Relaxed surfaces of CsTiW8Nb2N44Si22 (Pm)

Miller indices refer to the conventional cell with roughly a = 7.7 Å, b = 13.0 Å, c = 10.5 Å, beta = 93.0°. A slab's termination, or an adsorbate's site, needn't be the most stable one. Unless it was free, the lattice is the bulk crystal's, which may come from another functional.

A (010) slab with O added as an adsorbate (2 Cs, 88 N, 4 Nb, 1 O, 44 Si, 2 Ti and 16 W atoms), relaxed in RPBE with the first 89 atoms held:
157
Lattice="10.6006 0 0 0.8124 15.5377 0 0 0 29.8013" pbc="T T F"
Cs 10.58 0.014 7.286
N 6.117 0.227 10.122
N 3.255 0.941 10.134
N 0.406 1.636 10.129
N 8.164 2.345 10.121
N 5.3 3.054 10.132
N 2.441 3.766 10.117
N 10.197 4.47 10.112
N 7.337 5.173 10.133
N 4.478 5.88 10.105
N 1.628 6.597 10.128
N 9.378 7.297 10.134
N 6.524 7.996 10.115
N 3.67 8.714 10.124
N 0.816 9.42 10.129
N 8.567 10.126 10.112
N 5.708 10.829 10.123
N 2.848 11.544 10.113
N 10.605 12.255 10.115
N 7.744 12.95 10.13
N 4.88 13.654 10.105
N 2.025 14.375 10.127
N 9.793 15.07 10.135
Si 0.816 3.303 10.647
Si 8.565 4.001 10.648
Si 5.701 4.708 10.649
Si 2.85 5.421 10.631
Si 7.746 6.825 10.641
Si 4.893 7.529 10.634
Si 6.934 9.647 10.645
Si 4.078 10.36 10.642
Si 1.222 11.063 10.638
Si 8.969 11.766 10.646
Si 6.106 12.474 10.647
Si 3.259 13.183 10.645
Si 1.64 0.476 10.715
Si 9.371 1.184 10.714
Si 6.524 1.879 10.665
Si 3.67 2.595 10.658
Si 10.601 6.123 10.657
Si 2.04 8.243 10.659
Si 9.785 8.947 10.658
Si 11.004 13.882 10.71
Si 8.145 14.592 10.661
Si 5.297 15.296 10.652
N 1.644 0.476 12.438
N 9.377 1.182 12.438
N 6.546 1.858 12.396
N 3.647 2.622 12.401
N 0.814 3.28 12.398
N 8.596 4.005 12.392
N 5.674 4.723 12.395
N 2.836 5.423 12.39
N 10.598 6.095 12.405
N 7.753 6.819 12.397
N 4.886 7.497 12.382
N 2.059 8.247 12.404
N 9.776 8.96 12.404
N 6.95 9.63 12.381
N 4.054 10.397 12.388
N 1.221 11.064 12.393
N 9.004 11.784 12.389
N 6.08 12.498 12.391
N 3.236 13.202 12.398
N 11.008 13.877 12.436
N 8.166 14.593 12.409
N 5.289 15.269 12.394
W 1.206 4.925 13.642
W 8.983 5.639 13.641
W 6.115 6.346 13.648
W 3.268 7.067 13.639
Ti 0.42 7.778 13.623
W 8.155 8.481 13.637
Nb 5.289 9.162 13.643
W 2.461 9.897 13.64
W 10.19 10.596 13.642
Nb 7.35 11.303 13.646
W 4.451 12.038 13.648
Ti 0.014 0.009 13.678
W 7.749 0.712 13.664
Nb 4.882 1.394 13.658
W 2.054 2.128 13.662
W 9.784 2.827 13.66
Nb 6.944 3.534 13.655
W 4.044 4.27 13.653
W 1.612 12.694 13.659
W 9.389 13.408 13.66
W 6.521 14.115 13.654
W 3.674 14.836 13.662
N 2.841 5.439 14.753
N 1.658 0.48 14.891
N 9.365 1.194 14.891
N 6.541 1.861 14.918
N 3.649 2.622 14.916
N 0.827 3.292 14.913
N 8.604 4.016 14.905
N 5.681 4.728 14.912
N 10.607 6.112 14.866
N 7.757 6.821 14.884
N 4.885 7.493 14.911
N 2.049 8.246 14.864
N 9.776 8.958 14.864
N 6.951 9.628 14.897
N 4.049 10.391 14.897
N 1.222 11.052 14.896
N 9.003 11.775 14.905
N 6.081 12.493 14.903
N 3.243 13.193 14.908
N 11.006 13.864 14.892
N 8.16 14.588 14.903
N 5.292 15.263 14.912
Si 1.638 0.483 16.649
Si 9.386 1.187 16.647
Si 10.642 6.118 16.619
Si 7.747 6.821 16.647
Si 2.046 8.201 16.622
Si 9.788 8.94 16.616
Si 6.93 9.636 16.64
Si 11.009 13.89 16.648
Si 6.525 1.889 16.664
Si 3.658 2.63 16.682
Si 0.854 3.323 16.687
Si 8.571 4.009 16.662
Si 5.671 4.722 16.677
Si 4.87 7.489 16.674
Si 4.074 10.349 16.651
Si 1.222 11.056 16.66
Si 8.972 11.763 16.658
Si 6.107 12.472 16.656
Si 3.256 13.186 16.674
Si 8.154 14.596 16.665
Si 5.297 15.305 16.669
N 9.386 7.292 17.141
N 0.818 9.405 17.145
N 6.119 0.231 17.177
N 3.268 0.949 17.162
N 0.414 1.656 17.155
N 8.164 2.361 17.177
N 5.303 3.063 17.174
N 10.206 4.487 17.177
N 7.339 5.178 17.152
N 1.615 6.61 17.212
N 6.521 7.991 17.157
N 3.663 8.703 17.157
N 8.567 10.114 17.164
N 5.706 10.819 17.157
N 2.85 11.533 17.173
N 10.605 12.239 17.176
N 7.745 12.942 17.16
N 4.886 13.65 17.186
N 2.036 14.367 17.165
N 9.787 15.069 17.158
N 2.448 3.762 17.251
N 4.494 5.883 17.261
Si 2.853 5.42 17.912
O 2.755 5.494 19.483
Cs 0.791 6.912 20.584

A (010) slab (2 Cs, 88 N, 4 Nb, 44 Si, 2 Ti and 16 W atoms), relaxed in RPBE with the first 89 atoms held:
156
Lattice="10.6006 0 0 0.8124 15.5377 0 0 0 29.8013" pbc="T T F"
Cs 10.58 0.014 7.286
N 6.117 0.227 10.122
N 3.255 0.941 10.134
N 0.406 1.636 10.129
N 8.164 2.345 10.121
N 5.3 3.054 10.132
N 2.441 3.766 10.117
N 10.197 4.47 10.112
N 7.337 5.173 10.133
N 4.478 5.88 10.105
N 1.628 6.597 10.128
N 9.378 7.297 10.134
N 6.524 7.996 10.115
N 3.67 8.714 10.124
N 0.816 9.42 10.129
N 8.567 10.126 10.112
N 5.708 10.829 10.123
N 2.848 11.544 10.113
N 10.605 12.255 10.115
N 7.744 12.95 10.13
N 4.88 13.654 10.105
N 2.025 14.375 10.127
N 9.793 15.07 10.135
Si 0.816 3.303 10.647
Si 8.565 4.001 10.648
Si 5.701 4.708 10.649
Si 2.85 5.421 10.631
Si 7.746 6.825 10.641
Si 4.893 7.529 10.634
Si 6.934 9.647 10.645
Si 4.078 10.36 10.642
Si 1.222 11.063 10.638
Si 8.969 11.766 10.646
Si 6.106 12.474 10.647
Si 3.259 13.183 10.645
Si 1.64 0.476 10.715
Si 9.371 1.184 10.714
Si 6.524 1.879 10.665
Si 3.67 2.595 10.658
Si 10.601 6.123 10.657
Si 2.04 8.243 10.659
Si 9.785 8.947 10.658
Si 11.004 13.882 10.71
Si 8.145 14.592 10.661
Si 5.297 15.296 10.652
N 1.644 0.476 12.438
N 9.377 1.182 12.438
N 6.546 1.858 12.396
N 3.647 2.622 12.401
N 0.814 3.28 12.398
N 8.596 4.005 12.392
N 5.674 4.723 12.395
N 2.836 5.423 12.39
N 10.598 6.095 12.405
N 7.753 6.819 12.397
N 4.886 7.497 12.382
N 2.059 8.247 12.404
N 9.776 8.96 12.404
N 6.95 9.63 12.381
N 4.054 10.397 12.388
N 1.221 11.064 12.393
N 9.004 11.784 12.389
N 6.08 12.498 12.391
N 3.236 13.202 12.398
N 11.008 13.877 12.436
N 8.166 14.593 12.409
N 5.289 15.269 12.394
W 1.206 4.925 13.642
W 8.983 5.639 13.641
W 6.115 6.346 13.648
W 3.268 7.067 13.639
Ti 0.42 7.778 13.623
W 8.155 8.481 13.637
Nb 5.289 9.162 13.643
W 2.461 9.897 13.64
W 10.19 10.596 13.642
Nb 7.35 11.303 13.646
W 4.451 12.038 13.648
Ti 0.014 0.009 13.678
W 7.749 0.712 13.664
Nb 4.882 1.394 13.658
W 2.054 2.128 13.662
W 9.784 2.827 13.66
Nb 6.944 3.534 13.655
W 4.044 4.27 13.653
W 1.612 12.694 13.659
W 9.389 13.408 13.66
W 6.521 14.115 13.654
W 3.674 14.836 13.662
N 1.653 0.478 14.897
N 9.37 1.191 14.897
N 6.544 1.861 14.92
N 3.648 2.628 14.913
N 0.815 3.295 14.908
N 8.598 4.016 14.912
N 5.675 4.729 14.91
N 2.829 5.434 14.904
N 10.603 6.108 14.864
N 7.76 6.824 14.892
N 4.883 7.5 14.908
N 2.05 8.244 14.864
N 9.783 8.952 14.863
N 6.952 9.627 14.906
N 4.054 10.391 14.9
N 1.22 11.048 14.903
N 9.002 11.773 14.91
N 6.08 12.492 14.906
N 3.243 13.192 14.911
N 11.005 13.863 14.897
N 8.159 14.588 14.905
N 5.292 15.266 14.919
Si 1.635 0.474 16.642
Si 9.38 1.178 16.643
Si 10.599 6.111 16.591
Si 7.738 6.822 16.639
Si 4.892 7.527 16.649
Si 2.048 8.245 16.588
Si 9.779 8.952 16.587
Si 6.931 9.647 16.636
Si 4.078 10.364 16.642
Si 11.008 13.891 16.644
Si 6.529 1.877 16.656
Si 3.674 2.59 16.659
Si 0.816 3.294 16.663
Si 8.563 3.997 16.655
Si 5.701 4.704 16.654
Si 2.854 5.413 16.656
Si 1.222 11.071 16.655
Si 8.972 11.77 16.653
Si 6.108 12.476 16.652
Si 3.257 13.189 16.671
Si 8.153 14.594 16.66
Si 5.299 15.297 16.667
N 6.119 0.227 17.186
N 3.265 0.944 17.177
N 0.411 1.651 17.172
N 8.161 2.357 17.189
N 5.302 3.06 17.179
N 2.443 3.775 17.188
N 10.199 4.485 17.186
N 7.338 5.181 17.171
N 4.475 5.885 17.197
N 1.619 6.605 17.176
N 9.387 7.3 17.165
N 6.524 7.995 17.179
N 3.662 8.71 17.168
N 0.812 9.404 17.173
N 8.571 10.114 17.18
N 5.707 10.823 17.169
N 2.848 11.534 17.184
N 10.603 12.238 17.189
N 7.744 12.941 17.169
N 4.885 13.648 17.196
N 2.034 14.366 17.173
N 9.785 15.065 17.167
Cs 10.975 7.764 20.01
